Relaxed point defects in KCuO (Ibca)

Each is one defect in a periodic cell, named by the atoms that it adds and removes. Nearby atoms may have rearranged, and its site needn't be the most stable one. Unless it was free, the lattice is the bulk crystal's, which may come from another functional.

K in place of one O atom (Cu24K25O23, charge +1), relaxed in r2SCAN:
72
Lattice="0 10.2475 0 -13.0944 0 0 -6.5472 5.1237 10.3681" pbc="T T T"
Cu -3.266 6.128 0.023
Cu -9.836 4.249 0.106
O -1.394 1.212 0.217
O -5.063 6.169 0.253
O -8.015 9.186 0.26
K -7.812 6.599 0.983
K -5.312 8.767 0.958
K -11.625 1.309 1.196
K -2.376 3.484 1.27
Cu -11.151 5.156 1.721
Cu -8.175 10.247 1.732
Cu -1.536 10.329 1.656
Cu -5.006 5.165 1.768
K -5.402 1.527 2.401
K -7.876 3.67 2.477
K -14.236 6.52 2.496
K -11.814 8.701 2.528
O -14.492 9.203 3.076
O -11.606 6.142 3.24
O -7.985 11.307 3.203
O -5.19 4.138 3.261
Cu -3.193 9.242 3.34
Cu -9.807 6.211 3.536
O -4.989 9.266 3.619
Cu -9.76 11.284 3.554
Cu -3.433 4.16 3.717
O -14.706 4.063 3.809
O -8.009 6.226 3.765
O -11.558 11.284 3.811
K -11.868 3.665 4.441
K -5.323 6.684 4.441
K -7.738 8.809 4.424
K -14.251 11.722 4.435
Cu -4.822 10.41 5.022
Cu -8.177 5.117 5.201
Cu -14.747 5.163 5.251
Cu -11.39 10.194 5.251
K -14.269 8.775 5.85
K -7.712 11.747 5.903
K -5.378 3.756 5.993
K -11.847 6.577 5.962
O -4.999 11.435 6.525
O -8.015 4.049 6.68
O -14.563 6.23 6.707
O -11.534 9.13 6.714
Cu -16.301 11.391 6.809
Cu -9.811 4.042 6.921
Cu -9.734 9.168 6.933
Cu -16.361 6.223 6.951
O -7.916 9.217 7.135
O -14.519 11.32 7.117
O -11.61 4.048 7.165
O -5.07 6.266 7.211
K -5.039 8.867 7.459
K -7.785 6.564 7.798
K -11.842 11.712 7.893
K -14.286 13.901 7.903
Cu -11.416 5.098 8.638
Cu -14.749 10.235 8.565
Cu -8.172 10.268 8.597
Cu -18.014 5.227 8.698
K -11.946 8.759 9.339
K -18.238 11.869 9.268
K -14.328 6.578 9.385
K -7.78 13.822 9.424
O -14.612 9.133 9.994
O -11.547 6.162 10.108
K -6.462 8.603 10.133
O -18.157 14.368 10.141
O -8 11.097 10.208
Cu -9.749 6.134 10.292
Cu -16.352 14.329 10.367

K in place of one O atom (Cu24K25O23, charge -1), relaxed in r2SCAN:
72
Lattice="0 10.2475 0 -13.0944 0 0 -6.5472 5.1237 10.3681" pbc="T T T"
Cu -9.812 4.449 0.143
O -1.555 0.815 0.15
O -5.021 6.176 0.176
O -8.016 9.174 0.277
K -2.711 3.186 0.594
K -11.891 1.305 0.943
K -7.753 6.621 1.022
K -5.368 8.726 0.998
K -13.144 4.22 1.284
Cu -4.914 5.135 1.665
Cu -1.685 10.167 1.729
Cu -8.184 10.253 1.739
Cu -10.815 5.68 1.755
K -5.388 1.461 2.44
K -7.863 3.69 2.437
K -14.353 6.764 2.533
K -11.792 8.814 2.502
O -5.001 4.062 3.128
O -7.998 11.331 3.209
O -14.554 9.266 3.304
Cu -3.197 4.121 3.423
O -11.49 6.355 3.401
Cu -3.271 9.237 3.487
Cu -9.796 11.337 3.461
O -14.47 4.156 3.574
Cu -9.682 6.341 3.733
O -5.079 9.198 3.662
O -11.596 11.346 3.705
O -7.87 6.214 3.849
K -11.68 3.742 4.38
K -5.259 6.607 4.392
K -14.255 11.804 4.411
K -7.733 8.821 4.476
Cu -14.618 5.133 5.116
Cu -4.915 10.284 5.12
Cu -11.407 10.309 5.198
Cu -8.101 5.069 5.253
K -5.285 3.644 5.832
K -14.26 8.794 5.934
K -11.808 6.65 6.026
K -7.774 11.713 5.951
O -14.483 6.165 6.613
O -5.072 11.345 6.586
O -7.999 3.996 6.722
O -11.557 9.265 6.687
Cu -16.291 6.148 6.799
Cu -16.36 11.333 6.807
Cu -9.81 4.021 6.919
O -4.994 6.125 7.042
Cu -9.759 9.226 6.965
O -11.63 4.018 7.064
O -14.571 11.333 7.097
O -7.95 9.2 7.176
K -5.129 8.719 7.753
K -7.692 6.593 7.883
K -11.884 11.741 7.892
K -14.361 13.885 7.868
Cu -11.57 5.036 8.571
Cu -17.94 5.105 8.554
Cu -14.78 10.272 8.575
Cu -8.019 10.164 8.719
K -18.266 11.819 9.24
K -12.066 8.725 9.271
K -7.675 13.772 9.347
K -14.517 6.58 9.387
O -14.595 9.133 9.976
O -11.701 6.084 10.065
O -18.149 14.325 10.057
Cu -9.905 5.733 10.223
O -7.942 11.185 10.244
Cu -9.76 11.303 10.353
Cu -16.357 14.287 10.36

Cu in place of one O atom (Cu25K24O23, charge +1), loosely relaxed in r2SCAN:
72
Lattice="0 10.2475 0 -13.0944 0 0 -6.5472 5.1237 10.3681" pbc="T T T"
Cu -12.637 4.91 0.046
Cu -10.264 4.374 0.072
Cu -9.781 9.316 0.07
O -1.517 0.885 0.203
O -4.857 6.092 0.161
O -7.988 9.172 0.281
K -5.285 8.691 0.943
K -11.942 1.567 1.036
K -7.828 6.596 1.049
K -1.76 3.31 1.212
Cu -4.84 5.09 1.677
Cu -1.642 10.142 1.72
Cu -8.142 10.262 1.735
Cu -11.316 5.396 1.84
K -5.345 1.494 2.421
K -7.857 3.671 2.444
K -11.849 8.794 2.495
K -14.283 6.525 2.6
O -5.1 4.102 3.176
O -14.551 9.134 3.221
O -8.008 11.341 3.193
O -11.582 6.264 3.423
Cu -3.261 9.146 3.429
Cu -9.805 11.316 3.445
Cu -3.326 4.082 3.561
Cu -9.779 6.214 3.62
O -5.068 9.168 3.617
O -11.6 11.303 3.71
O -14.62 4 3.809
O -7.982 6.143 3.788
K -5.312 6.602 4.412
K -7.748 8.776 4.394
K -11.845 3.66 4.47
K -14.251 11.661 4.451
Cu -4.871 10.299 5.028
Cu -11.398 10.249 5.188
Cu -14.714 5.093 5.258
Cu -8.171 5.068 5.254
K -5.357 3.715 5.869
K -14.246 8.74 5.909
K -7.754 11.71 5.904
K -11.827 6.599 6.059
O -4.984 11.397 6.467
O -8.003 4.018 6.739
O -14.517 6.175 6.712
O -11.518 9.213 6.683
Cu -16.287 11.292 6.754
Cu -16.321 6.175 6.902
Cu -9.722 9.19 6.91
Cu -9.802 4.012 6.975
O -5.029 6.172 7.109
O -7.912 9.139 7.082
O -11.606 4.005 7.184
O -14.527 11.228 7.181
K -5.153 8.777 7.575
K -7.728 6.562 7.918
K -11.861 11.687 7.903
K -14.291 13.873 7.928
Cu -11.494 5.078 8.646
Cu -17.958 5.232 8.653
Cu -7.929 10.017 8.655
Cu -14.906 10.23 8.658
K -17.945 12.207 9.007
K -11.886 8.733 9.308
K -14.4 6.651 9.424
K -7.71 13.764 9.425
O -11.66 6.171 10.094
O -15.019 9.208 10.147
O -7.767 10.958 10.226
O -18.127 14.535 10.198
Cu -9.865 6.058 10.318
Cu -9.611 11.078 10.345

Cu in place of one O atom (Cu25K24O23, charge -1), loosely relaxed in r2SCAN:
72
Lattice="0 10.2475 0 -13.0944 0 0 -6.5472 5.1237 10.3681" pbc="T T T"
Cu -9.824 9.253 0.021
Cu -12.188 4.161 0.066
Cu -9.817 4.478 0.125
O -5.03 6.151 0.213
O -1.613 0.851 0.287
O -8.027 9.2 0.29
K -1.857 3.41 1.043
K -7.779 6.629 1.03
K -5.331 8.723 0.99
K -11.991 1.366 1.077
Cu -4.922 5.11 1.701
Cu -11.064 5.459 1.746
Cu -1.705 10.063 1.767
Cu -8.187 10.273 1.755
K -5.391 1.494 2.432
K -14.158 6.44 2.439
K -7.877 3.714 2.47
K -11.838 8.75 2.493
O -5.118 4.077 3.189
O -8.02 11.354 3.218
O -14.569 9.046 3.26
O -11.573 6.266 3.387
Cu -3.334 4.067 3.532
Cu -3.278 9.097 3.478
Cu -9.811 11.313 3.491
Cu -9.76 6.297 3.638
O -14.624 3.998 3.743
O -5.085 9.192 3.664
O -7.944 6.242 3.807
O -11.603 11.257 3.772
K -11.844 3.698 4.306
K -5.306 6.601 4.401
K -14.264 11.669 4.405
K -7.756 8.816 4.479
Cu -4.89 10.333 5.071
Cu -14.698 5.094 5.192
Cu -11.373 10.211 5.248
Cu -8.157 5.165 5.264
K -5.382 3.698 5.88
K -14.243 8.738 5.917
K -11.806 6.621 6.017
K -7.787 11.722 5.995
O -5.021 11.414 6.525
O -8.027 4.071 6.716
O -14.508 6.164 6.657
Cu -16.314 6.144 6.846
O -11.501 9.202 6.758
Cu -16.321 11.363 6.792
Cu -9.832 4.056 6.913
Cu -9.695 9.211 7.002
O -11.638 4.031 7.113
O -5.016 6.132 7.059
O -14.535 11.307 7.095
O -7.889 9.198 7.18
K -5.123 8.744 7.55
K -11.85 11.716 7.898
K -14.334 13.879 7.907
K -7.672 6.672 8.045
Cu -11.542 5.062 8.611
Cu -17.965 5.171 8.602
Cu -14.745 10.249 8.572
Cu -7.888 10.143 8.771
K -18.29 11.944 9.205
K -14.444 6.6 9.388
K -11.927 8.745 9.373
K -7.766 13.859 9.366
O -14.604 9.147 10.002
O -11.732 6.12 10.085
O -18.165 14.425 10.116
O -7.972 11.334 10.171
Cu -9.77 11.301 10.35
Cu -9.943 6.003 10.357

Cu in place of one O atom (Cu25K24O23, charge -2, atomic moments summing to 0.6 μB), relaxed in r2SCAN:
72
Lattice="0 10.2475 0 -13.0944 0 0 -6.5472 5.1237 10.3681" pbc="T T T"
Cu -9.83 9.275 0.024
Cu -9.855 4.391 0.134
O -5.101 6.135 0.204
O -1.618 0.869 0.276
O -8.029 9.208 0.285
K -7.848 6.611 1.004
K -5.352 8.712 0.972
K -11.946 1.447 1.081
K -1.848 3.424 1.051
Cu -4.959 5.111 1.703
Cu -11.113 5.382 1.746
Cu -1.694 10.07 1.751
Cu -8.183 10.274 1.759
K -5.4 1.509 2.417
K -14.164 6.454 2.426
K -7.901 3.694 2.469
K -11.834 8.753 2.475
O -5.13 4.087 3.199
O -8.01 11.337 3.238
O -14.562 9.059 3.252
O -11.612 6.269 3.374
Cu -3.342 4.074 3.537
Cu -3.275 9.097 3.456
Cu -9.81 11.306 3.502
Cu -9.797 6.288 3.608
O -5.086 9.178 3.628
O -14.63 4.007 3.74
O -7.977 6.233 3.784
O -11.608 11.245 3.777
K -11.843 3.687 4.308
K -5.34 6.605 4.383
K -14.266 11.677 4.389
K -7.772 8.807 4.463
Cu -4.897 10.329 5.03
Cu -14.698 5.097 5.192
Cu -8.187 5.163 5.251
Cu -11.379 10.198 5.251
K -5.4 3.705 5.878
K -14.236 8.741 5.907
K -11.806 6.619 6.008
K -7.797 11.721 6.015
O -5.023 11.42 6.476
O -8.036 4.085 6.717
O -14.511 6.171 6.658
Cu -16.321 6.154 6.833
O -11.511 9.19 6.766
Cu -16.321 11.341 6.762
Cu -9.842 4.061 6.917
O -5.024 6.141 7.037
Cu -9.7 9.205 6.997
O -11.65 4.027 7.115
O -14.531 11.282 7.079
O -7.897 9.204 7.165
K -5.139 8.759 7.495
K -11.868 11.708 7.889
K -14.356 13.858 7.896
K -7.678 6.69 8.043
Cu -11.561 5.059 8.614
Cu -17.977 5.198 8.596
Cu -14.77 10.226 8.566
Cu -7.88 10.126 8.795
K -18.226 12.004 9.167
K -14.455 6.59 9.383
K -11.951 8.742 9.369
K -7.761 13.857 9.37
O -14.622 9.118 9.993
O -11.744 6.122 10.086
O -18.177 14.479 10.128
O -8.045 11.352 10.182
Cu -18.792 9.354 10.336
Cu -9.951 6.016 10.354
Cu -9.835 11.312 10.36
